Relaxed structures from a DFT study of HfBr4 adsorbed on bare Mo(110)

They can include metastable forms and reference structures, such as a clean host or a free molecule. Learned potentials proposed many of the starting structures, and made any amorphous part.

A slab (Br4HfMo64), relaxed in r2SCAN+rVV10 with the first 32 atoms held:
69
Lattice="10.8912 0 0 -3.6304 10.2683 0 0 0 28" pbc="T T F"
Mo 0.908 1.284 5
Mo 3.63 1.284 5
Mo 6.353 1.284 5
Mo 9.076 1.284 5
Mo 0 3.851 5
Mo 2.723 3.851 5
Mo 5.446 3.851 5
Mo 8.168 3.851 5
Mo -0.908 6.418 5
Mo 1.815 6.418 5
Mo 4.538 6.418 5
Mo 7.261 6.418 5
Mo -1.815 8.985 5
Mo 0.908 8.985 5
Mo 3.63 8.985 5
Mo 6.353 8.985 5
Mo 0 0 7.223
Mo 2.723 0 7.223
Mo 5.446 0 7.223
Mo 8.168 0 7.223
Mo -0.908 2.567 7.223
Mo 1.815 2.567 7.223
Mo 4.538 2.567 7.223
Mo 7.261 2.567 7.223
Mo -1.815 5.134 7.223
Mo 0.908 5.134 7.223
Mo 3.63 5.134 7.223
Mo 6.353 5.134 7.223
Mo -2.723 7.701 7.223
Mo 0 7.701 7.223
Mo 2.723 7.701 7.223
Mo 5.446 7.701 7.223
Mo 1.8 6.389 9.433
Mo 4.522 6.404 9.436
Mo 3.648 8.997 9.437
Mo 6.368 9.014 9.433
Mo 0.916 1.3 9.464
Mo 3.64 1.277 9.461
Mo 6.356 1.274 9.463
Mo 9.082 1.29 9.455
Mo -0.009 3.834 9.464
Mo 2.716 3.844 9.455
Mo 5.444 3.859 9.462
Mo 8.159 3.857 9.461
Mo -0.91 6.421 9.463
Mo 7.27 6.417 9.455
Mo -1.813 8.981 9.462
Mo 0.898 8.985 9.455
Mo 2.65 7.612 11.527
Mo 5.517 7.789 11.529
Mo 5.44 0.033 11.642
Mo 10.878 0.02 11.594
Mo 9.965 2.547 11.592
Mo 1.833 2.588 11.592
Mo 4.533 2.558 11.569
Mo 7.266 2.577 11.57
Mo 0.92 5.114 11.598
Mo 6.358 5.101 11.643
Mo 9.051 5.143 11.589
Mo -0.884 10.26 11.589
Mo 3.677 5.143 11.651
Mo -2.655 7.649 11.656
Mo -0.069 7.754 11.657
Mo 4.49 10.258 11.651
Hf 4.08 7.699 13.747
Br 1.306 6.942 13.868
Br 6.859 8.448 13.866
Br 4.802 5.16 14.19
Br 3.359 10.236 14.189

A slab (Br4HfMo64), relaxed in rev-vdW-DF2 with the first 32 atoms held:
69
Lattice="10.9054 0 0 -3.6351 10.2817 0 0 0 28.0364" pbc="T T F"
Mo 0.909 1.286 5.007
Mo 3.635 1.286 5.007
Mo 6.361 1.286 5.007
Mo 9.088 1.286 5.007
Mo 0 3.856 5.007
Mo 2.727 3.856 5.007
Mo 5.453 3.856 5.007
Mo 8.179 3.856 5.007
Mo -0.909 6.426 5.007
Mo 1.817 6.426 5.007
Mo 4.544 6.426 5.007
Mo 7.27 6.426 5.007
Mo -1.817 8.997 5.007
Mo 0.909 8.997 5.007
Mo 3.635 8.997 5.007
Mo 6.361 8.997 5.007
Mo 0 0 7.232
Mo 2.727 0 7.232
Mo 5.453 0 7.232
Mo 8.179 0 7.232
Mo -0.909 2.57 7.232
Mo 1.817 2.57 7.232
Mo 4.544 2.57 7.232
Mo 7.27 2.57 7.232
Mo -1.817 5.141 7.232
Mo 0.909 5.141 7.232
Mo 3.635 5.141 7.232
Mo 6.361 5.141 7.232
Mo -2.727 7.711 7.232
Mo 0 7.711 7.232
Mo 2.727 7.711 7.232
Mo 5.453 7.711 7.232
Mo -0.021 3.835 9.447
Mo 1.826 6.421 9.423
Mo 3.648 9.023 9.448
Mo 0.911 1.285 9.467
Mo 3.638 1.282 9.467
Mo 6.364 1.285 9.48
Mo 9.1 1.276 9.453
Mo 2.724 3.862 9.47
Mo 5.44 3.864 9.465
Mo 8.18 3.853 9.48
Mo -0.91 6.418 9.471
Mo 4.538 6.425 9.47
Mo 7.274 6.424 9.467
Mo -1.811 8.992 9.462
Mo 0.916 9 9.471
Mo 6.363 8.994 9.467
Mo 5.395 0.049 11.633
Mo 10.903 0 11.602
Mo 1.886 2.52 11.595
Mo -0.874 2.568 11.601
Mo 4.55 2.579 11.605
Mo 7.256 2.58 11.582
Mo 0.909 5.113 11.607
Mo 6.355 5.132 11.605
Mo 9.024 5.178 11.634
Mo -2.727 7.723 11.607
Mo 2.753 7.721 11.608
Mo 5.523 7.662 11.595
Mo 4.558 10.249 11.601
Mo -0.92 10.278 11.607
Mo 0.002 7.709 11.663
Mo 3.604 5.162 11.756
Br -0.506 4.262 13.778
Hf 1.789 6.446 13.821
Br 3.08 9.34 13.778
Br -0.309 7.93 14.378
Br 3.846 4.992 14.501

A slab (Br4HfMo64), relaxed in vdW-DF2 with the first 32 atoms held:
69
Lattice="11.1831 0 0 -3.7277 10.5435 0 0 0 28.7504" pbc="T T F"
Mo 0.932 1.318 5.134
Mo 3.727 1.318 5.134
Mo 6.523 1.318 5.134
Mo 9.319 1.318 5.134
Mo 0 3.954 5.134
Mo 2.796 3.954 5.134
Mo 5.592 3.954 5.134
Mo 8.387 3.954 5.134
Mo -0.932 6.59 5.134
Mo 1.864 6.59 5.134
Mo 4.66 6.59 5.134
Mo 7.456 6.59 5.134
Mo -1.864 9.226 5.134
Mo 0.932 9.226 5.134
Mo 3.727 9.226 5.134
Mo 6.523 9.226 5.134
Mo 0 0 7.417
Mo 2.796 0 7.417
Mo 5.592 0 7.417
Mo 8.387 0 7.417
Mo -0.932 2.636 7.417
Mo 1.864 2.636 7.417
Mo 4.66 2.636 7.417
Mo 7.456 2.636 7.417
Mo -1.864 5.272 7.417
Mo 0.932 5.272 7.417
Mo 3.727 5.272 7.417
Mo 6.523 5.272 7.417
Mo -2.796 7.907 7.417
Mo 0 7.907 7.417
Mo 2.796 7.907 7.417
Mo 5.592 7.907 7.417
Mo 0.945 1.311 9.712
Mo 3.731 1.317 9.721
Mo 6.516 1.319 9.721
Mo 9.328 1.322 9.724
Mo -0.012 3.933 9.699
Mo 2.784 3.963 9.727
Mo 5.573 3.963 9.715
Mo 8.376 3.96 9.711
Mo -0.919 6.58 9.716
Mo 1.863 6.584 9.68
Mo 4.652 6.588 9.712
Mo 7.459 6.588 9.707
Mo -1.851 9.217 9.709
Mo 0.935 9.229 9.72
Mo 6.529 9.218 9.707
Mo 3.74 9.256 9.688
Mo 5.542 0.042 11.939
Mo 1.903 2.6 11.908
Mo 4.667 2.642 11.896
Mo 7.439 2.648 11.887
Mo 10.242 2.623 11.856
Mo 6.523 5.262 11.898
Mo 9.266 5.278 11.88
Mo 2.822 7.936 11.893
Mo 5.66 7.881 11.872
Mo 8.381 7.915 11.892
Mo -3.718 10.531 11.892
Mo -0.942 10.539 11.897
Mo 4.678 10.529 11.875
Mo 0.919 5.239 11.967
Mo 3.706 5.335 12.027
Mo 0.003 7.869 11.984
Hf 1.852 6.709 14.258
Br 3.087 9.38 14.356
Br 0.472 4.366 14.641
Br -0.394 8.115 14.819
Br 4.128 5.425 14.897
